Relaxed surfaces of BiNaAs4Cd4 (P2/m)

Miller indices refer to the conventional cell with roughly a = 7.6 Å, b = 4.4 Å, c = 7.2 Å, beta = 91.2°. A slab's termination, or an adsorbate's site, needn't be the most stable one. Unless it was free, the lattice is the bulk crystal's, which may come from another functional.

A (11-1) slab (16 As, 4 Bi, 16 Cd and 4 Na atoms), relaxed in r2SCAN+rVV10:
40
Lattice="8.4415 0 0 -2.4784 8.4676 0 0 0 27.1149" pbc="T T F"
Cd 1.951 5.268 7.711
As -0.012 6.98 8.031
Cd 3.431 0.923 8.08
As 1.518 2.71 8.057
As 4.484 5.863 8.313
Na 7.184 4.271 8.455
Bi 5.777 8.362 8.644
As 5.888 1.637 8.881
Cd 3.833 3.583 9.557
Cd 2.713 7.459 9.617
Cd 1.116 2.596 10.714
Cd -0.116 6.775 10.718
As 0.254 0.072 11.416
Bi 6.09 1.782 11.735
As -0.735 4.289 11.694
Na 4.95 5.847 11.84
As 3.546 3.174 12.198
As 2.197 7.47 12.201
Cd 2.686 0.688 12.776
Cd 1.663 4.977 12.93
Cd 5.771 8.399 14.185
Cd -1.214 4.22 14.339
As 6.367 1.734 14.917
As 5.238 5.906 14.914
Na 2.485 7.529 15.275
As 2.207 0.619 15.421
Bi 3.822 3.127 15.38
As 1.217 4.837 15.699
Cd 0.355 2.313 16.401
Cd -0.89 6.601 16.397
Cd 4.722 5.917 17.498
Cd 6.08 1.325 17.558
As 4.025 3.272 18.234
Bi 1.658 5.014 18.471
Na 2.729 0.637 18.66
As 2.95 7.513 18.802
Cd 6.482 3.986 19.035
As -0.047 2.198 19.058
As -0.995 6.396 19.084
Cd 5.484 8.108 19.403

A (201) slab (16 As, 4 Bi, 16 Cd and 4 Na atoms), relaxed in r2SCAN+rVV10:
40
Lattice="4.4286 0 0 0 16.4332 0 0 0 26.9389" pbc="T T F"
Cd 2.214 8.136 7.732
As 0 6.8 7.912
Cd 0 16.153 8.041
As 2.214 14.738 8.06
Na 2.214 4.566 8.261
As 0 2.423 8.608
As 2.214 10.656 8.651
Bi 0 12.538 8.839
Cd 2.214 1.09 9.41
Cd 0 9.202 9.657
Cd 0 6.338 10.56
Cd 2.214 14.631 10.804
Bi 0 2.847 11.437
As 2.214 4.819 11.364
As 0 13.213 11.573
Na 2.214 10.804 11.809
As 2.214 0.713 12.103
As 0 8.578 12.211
Cd 0 15.83 12.823
Cd 2.214 7.289 12.872
Cd 2.214 4.401 14.067
Cd 0 12.293 14.116
As 0 3.112 14.728
As 2.214 10.978 14.836
Na 2.214 0.887 15.13
As 0 14.91 15.366
Bi 0 8.844 15.502
As 2.214 6.871 15.575
Cd 2.214 13.492 16.134
Cd 0 5.353 16.379
Cd 0 2.488 17.282
Cd 2.214 10.6 17.529
Bi 0 15.585 18.1
As 2.214 1.035 18.287
As 0 9.267 18.331
Na 2.214 7.124 18.678
Cd 0 11.971 18.898
As 2.214 13.385 18.879
As 0 4.89 19.027
Cd 2.214 3.554 19.207

A (001) slab (16 As, 4 Bi, 16 Cd and 4 Na atoms), relaxed in r2SCAN+rVV10:
40
Lattice="7.6309 0 0 0 8.8571 0 0 0 29.189" pbc="T T F"
Bi 0.077 -0.001 7.799
Na 4.035 6.71 7.787
As 1.443 2.106 8.924
As 1.394 6.698 8.988
As 5.3 0.123 9.178
As 5.177 4.52 9.27
Cd 2.63 4.371 9.923
Cd 6.57 2.413 9.971
Cd 6.496 6.648 10.112
Cd 2.659 8.846 10.093
Cd 1.389 2.079 11.838
Cd 1.442 6.709 11.916
Cd 5.155 4.387 12.033
Cd 5.253 8.82 11.97
As 2.532 4.394 12.7
As 2.736 0.01 12.874
As 6.536 2.239 12.914
As 6.547 6.646 12.953
Bi 0.29 4.201 14.528
Na 4.001 2.203 14.595
Na 3.973 6.631 14.594
Bi 0.053 8.63 14.661
As 1.427 2.218 16.236
As 5.238 4.438 16.315
As 1.438 6.667 16.275
As 5.442 8.822 16.489
Cd 2.72 4.391 17.219
Cd 2.819 8.816 17.156
Cd 6.532 2.28 17.273
Cd 6.585 6.508 17.351
Cd 1.478 2.219 19.077
Cd 5.315 4.418 19.096
Cd 1.404 6.842 19.218
Cd 5.344 8.8 19.266
As 2.797 0.091 19.919
As 2.674 4.551 20.011
As 6.58 2.27 20.201
As 6.531 6.535 20.265
Na 3.939 2.281 21.402
Bi 0.266 4.428 21.39

A (101) slab (24 As, 6 Bi, 24 Cd and 6 Na atoms), relaxed in r2SCAN+rVV10:
60
Lattice="8.8571 0 0 0 10.6063 0 0 0 30.3269" pbc="T T F"
Na 2.214 8.218 7.461
As 0.055 10.174 7.752
As 4.374 10.174 7.752
Cd 6.643 0.743 7.877
Cd 2.214 0.997 7.979
As 6.643 2.989 9.461
As 2.214 3.086 9.595
Cd 4.444 1.307 10.008
Cd 8.842 1.307 10.008
Cd 4.471 8.65 9.962
Cd 8.815 8.65 9.962
Bi 4.467 4.8 10.221
Bi 8.819 4.8 10.221
As 2.214 7.05 10.179
As 6.643 7.056 10.207
Cd 2.214 9.065 12.161
Cd 6.643 9.067 12.212
As 0.001 10.546 12.256
As 4.428 10.546 12.256
Na 6.643 2.156 12.543
Na 2.214 2.157 12.55
Cd 2.214 6.016 12.714
Cd 6.643 6.075 12.732
As 4.44 4.52 13.055
As 8.846 4.52 13.055
As 2.214 7.97 14.739
As 6.643 7.982 14.795
Cd -0.001 6.454 15.128
Cd 4.429 6.454 15.128
Cd 0.001 2.911 15.199
Cd 4.428 2.911 15.199
Bi 0 9.986 15.163
Bi 4.429 9.986 15.163
As 2.214 1.383 15.532
As 6.643 1.395 15.588
As 0.011 4.845 17.272
As 4.417 4.845 17.272
Cd 2.214 3.29 17.594
Cd 6.643 3.349 17.612
Na 2.214 7.209 17.784
Na 6.643 7.208 17.776
Cd 2.214 0.298 18.115
As 4.43 9.425 18.071
As 8.856 9.425 18.071
Cd 6.643 0.3 18.166
As 2.214 2.309 20.12
As 6.643 2.315 20.148
Bi 0.038 4.565 20.106
Bi 4.39 4.565 20.106
Cd 0.015 8.058 20.319
Cd 4.413 8.058 20.319
Cd 0.042 0.715 20.365
Cd 4.387 0.715 20.365
As 6.643 6.279 20.731
As 2.214 6.376 20.866
Cd 6.643 8.368 22.348
Cd 2.214 8.622 22.45
As 4.483 9.798 22.575
As 8.802 9.798 22.575
Na 6.643 1.147 22.866
